Relaxed structures: P42/mnm SnO2(100) on Pm-3m LaAlO3(110)

4 cells of SnO2(100) on 3 of LaAlO3(110), with [001] along [1-11]; the film is strained by +2.0% and −2.7% in the plane and +0.7% along its normal. The learned potential PET-MAD placed the film on the substrate, for up to three pairs of terminations. DFT then relaxed up to 6 Å on each side of the interface, with the rest of the substrate held and the rest of the film rigid, and the same atoms of each slab alone.

The interface (21 Al, 21 La, 127 O and 32 Sn atoms), relaxed in r2SCAN+rVV10:
201
Lattice="3.7748 5.3384 0 -7.5497 5.3384 0 0 0 51.2" pbc="T T F"
O -5.662 4.324 6.798
O -1.887 4.324 6.798
O 1.888 4.324 6.798
O 0.001 2.528 7.699
O -3.774 7.867 7.699
O 0.001 7.867 7.699
La -3.774 5.275 7.763
La 0.001 5.275 7.763
La -3.774 10.614 7.763
Al -1.886 2.825 7.872
Al 1.889 2.824 7.872
Al -1.886 8.163 7.872
O -5.661 6.617 9.007
O -1.886 6.617 9.007
O 1.889 6.617 9.007
O -1.887 3.895 9.324
O 1.887 3.895 9.324
O -1.887 9.234 9.324
O 0 0.019 10.483
La -0.002 2.647 10.508
Al -5.661 5.342 10.482
Al -1.886 5.342 10.482
Al 1.888 5.342 10.482
O -3.774 5.357 10.483
O 0 5.357 10.483
La -3.777 7.986 10.508
La -0.002 7.985 10.508
O -1.887 1.38 11.776
O -5.662 6.718 11.776
O -1.887 6.718 11.776
O -5.66 4.064 11.891
O -1.885 4.064 11.891
O 1.889 4.064 11.891
La 0 0 13.158
O -3.775 2.669 13.158
Al -1.887 2.669 13.158
O 0 2.669 13.158
Al 1.887 2.669 13.158
La -3.775 5.338 13.158
La 0 5.338 13.158
O -3.775 8.008 13.158
Al -1.887 8.008 13.158
O -1.887 1.335 14.493
O -5.662 4.004 14.493
O -1.887 4.004 14.493
O 1.887 4.004 14.493
O -5.662 6.673 14.493
O -1.887 6.673 14.493
O 0 0 15.828
La -3.775 2.669 15.828
La 0 2.669 15.828
Al -5.662 5.338 15.828
O -3.775 5.338 15.828
Al -1.887 5.338 15.828
O 0 5.338 15.828
Al 1.887 5.338 15.828
La -3.775 8.008 15.828
O -1.887 1.335 17.162
O -5.662 4.004 17.162
O -1.887 4.004 17.162
O 1.887 4.004 17.162
O -5.662 6.673 17.162
O -1.887 6.673 17.162
La 0 0 18.497
O -3.775 2.669 18.497
Al -1.887 2.669 18.497
O 0 2.669 18.497
Al 1.887 2.669 18.497
La -3.775 5.338 18.497
La 0 5.338 18.497
O -3.775 8.008 18.497
Al -1.887 8.008 18.497
O -1.904 4.006 19.842
O 1.873 3.983 19.846
O -5.662 6.635 19.758
O -1.878 6.673 19.851
O 1.881 6.661 19.851
O -1.848 9.309 19.897
La -0.018 2.699 21.148
Al -5.632 5.369 21.126
La -3.802 7.992 21.114
O -3.754 10.609 21.118
Al -1.899 5.346 21.219
O -0.02 5.291 21.182
Al 1.876 5.339 21.188
O -3.77 5.406 21.159
La -0.018 7.997 21.195
O -5.754 6.71 22.348
O -2.085 3.962 22.539
O 1.892 4.093 22.542
O -1.923 1.371 22.561
O -1.723 6.69 22.631
O -5.431 4.002 22.788
O -3.86 7.894 23.453
O 0.04 2.7 23.63
La 0.099 0.15 23.687
Al 1.908 2.721 23.775
Al -1.732 2.761 23.932
La 0.064 5.332 23.89
La -3.762 5.423 23.911
Al -2.248 8.099 24.064
O 0.583 7.434 24.746
O -5.517 6.652 24.931
O -1.536 4.167 25.078
O -2.825 9.36 25.277
O 1.786 3.891 25.383
O -1.92 6.837 25.364
O -0.484 1.154 25.807
O -4.054 4.362 26.003
Sn -0.467 7.718 26.545
Sn 1.271 2.077 26.596
Sn -4.17 9.983 26.693
Sn -2.249 4.801 26.821
O -0.55 5.738 27.41
O -4.528 8.171 27.548
O -2.55 2.925 27.598
O -6.374 5.655 27.672
O 0.193 3.034 28.014
O -1.653 8.316 28.102
O 2.186 5.531 28.154
O -3.385 5.652 28.25
Sn -1.389 2.091 29.013
Sn -5.153 4.826 29.03
Sn 0.477 4.837 29.023
Sn -3.31 7.514 29.077
O -1.211 4.016 29.904
O -4.959 6.664 29.992
O 0.694 6.667 29.959
O -3.08 9.353 29.965
O -0.246 1.34 30.496
O -4.023 3.997 30.5
O 1.628 3.993 30.495
O -2.13 6.686 30.522
Sn 1.425 2.152 31.423
Sn -2.349 4.821 31.423
Sn 3.313 4.821 31.423
Sn -0.462 7.49 31.423
O -2.582 2.989 32.372
O -6.357 5.658 32.372
O -0.695 5.658 32.372
O -4.47 8.327 32.372
O 0.249 2.989 32.865
O -3.526 5.659 32.865
O 2.136 5.659 32.865
O -1.639 8.328 32.865
Sn -1.405 2.151 33.814
Sn -5.18 4.82 33.814
Sn 0.482 4.82 33.814
Sn -3.293 7.49 33.814
O -1.174 3.986 34.761
O -4.949 6.656 34.761
O 0.713 6.656 34.761
O -3.062 9.325 34.761
O -0.231 1.317 35.258
O -4.006 3.986 35.258
O 1.657 3.986 35.258
O -2.118 6.655 35.258
Sn 1.425 2.152 36.206
Sn -2.349 4.821 36.206
Sn 3.313 4.821 36.206
Sn -0.462 7.49 36.206
O -2.582 2.989 37.155
O -6.357 5.658 37.155
O -0.695 5.658 37.155
O -4.47 8.327 37.155
O 0.249 2.989 37.648
O -3.526 5.659 37.648
O 2.136 5.659 37.648
O -1.639 8.328 37.648
Sn -1.405 2.151 38.597
Sn -5.18 4.82 38.597
Sn 0.482 4.82 38.597
Sn -3.293 7.49 38.597
O -1.194 4.006 39.511
O -4.969 6.675 39.511
O 0.693 6.675 39.511
O -3.082 9.344 39.511
O -0.254 1.34 40.073
O -4.029 4.009 40.073
O 1.633 4.009 40.073
O -2.142 6.679 40.073
Sn 1.433 2.148 40.984
Sn -2.342 4.818 40.984
Sn 3.32 4.818 40.984
Sn -0.454 7.487 40.984
O -2.513 2.938 41.864
O -6.288 5.607 41.864
O -0.626 5.607 41.864
O -4.401 8.276 41.864
O 0.376 2.899 42.542
O -3.399 5.568 42.542
O 2.263 5.568 42.542
O -1.512 8.238 42.542
Sn -1.453 2.19 43.41
Sn -5.228 4.859 43.41
Sn 0.435 4.859 43.41
Sn -3.34 7.529 43.41
O -0.995 3.87 44.427
O -4.77 6.539 44.427
O 0.892 6.539 44.427
O -2.882 9.208 44.427

The strained slab of P42/mnm SnO2(100) alone (64 O and 32 Sn atoms), relaxed in r2SCAN+rVV10:
96
Lattice="3.7748 5.3384 0 -7.5497 5.3384 0 0 0 32" pbc="T T F"
O -0.077 1.195 6.593
O -3.853 3.864 6.593
O 1.81 3.864 6.593
O -1.965 6.533 6.593
Sn 1.363 2.178 7.605
Sn -2.412 4.848 7.605
Sn 3.25 4.848 7.605
Sn -0.525 7.517 7.605
O -2.466 2.884 8.47
O -6.241 5.552 8.47
O -0.579 5.553 8.47
O -4.354 8.222 8.47
O 0.308 2.924 9.148
O -3.466 5.593 9.148
O 2.196 5.593 9.148
O -1.579 8.262 9.148
Sn -1.411 2.137 10.029
Sn -5.186 4.807 10.029
Sn 0.476 4.807 10.029
Sn -3.299 7.476 10.029
O -1.211 3.998 10.939
O -4.985 6.667 10.94
O 0.677 6.667 10.94
O -3.098 9.336 10.939
O -0.263 1.325 11.498
O -4.038 3.994 11.498
O 1.624 3.994 11.498
O -2.151 6.663 11.498
Sn 1.414 2.14 12.414
Sn -2.361 4.809 12.414
Sn 3.301 4.809 12.414
Sn -0.473 7.478 12.414
O -2.594 2.977 13.363
O -6.369 5.646 13.363
O -0.706 5.646 13.363
O -4.481 8.315 13.363
O 0.237 2.977 13.855
O -3.538 5.647 13.855
O 2.125 5.647 13.855
O -1.65 8.316 13.855
Sn -1.417 2.139 14.805
Sn -5.191 4.809 14.805
Sn 0.471 4.808 14.805
Sn -3.304 7.478 14.805
O -1.185 3.974 15.752
O -4.96 6.644 15.752
O 0.702 6.644 15.752
O -3.073 9.313 15.752
O -0.242 1.305 16.249
O -4.017 3.974 16.249
O 1.645 3.974 16.249
O -2.13 6.643 16.249
Sn 1.414 2.14 17.197
Sn -2.361 4.809 17.197
Sn 3.301 4.809 17.197
Sn -0.473 7.478 17.197
O -2.594 2.977 18.146
O -6.369 5.646 18.146
O -0.706 5.646 18.146
O -4.481 8.315 18.146
O 0.237 2.977 18.639
O -3.538 5.647 18.639
O 2.125 5.647 18.639
O -1.65 8.316 18.639
Sn -1.417 2.139 19.588
Sn -5.191 4.809 19.588
Sn 0.471 4.808 19.588
Sn -3.304 7.478 19.588
O -1.206 3.994 20.501
O -4.981 6.663 20.501
O 0.682 6.663 20.501
O -3.093 9.332 20.501
O -0.266 1.328 21.064
O -4.04 3.998 21.064
O 1.622 3.998 21.064
O -2.153 6.667 21.064
Sn 1.421 2.137 21.974
Sn -2.353 4.806 21.974
Sn 3.309 4.806 21.974
Sn -0.466 7.475 21.974
O -2.525 2.926 22.855
O -6.3 5.595 22.855
O -0.637 5.595 22.855
O -4.412 8.264 22.855
O 0.364 2.887 23.533
O -3.411 5.556 23.533
O 2.252 5.556 23.533
O -1.523 8.226 23.533
Sn -1.464 2.178 24.401
Sn -5.239 4.848 24.401
Sn 0.423 4.848 24.401
Sn -3.351 7.517 24.401
O -1.006 3.858 25.418
O -4.781 6.527 25.418
O 0.881 6.527 25.418
O -2.894 9.196 25.418
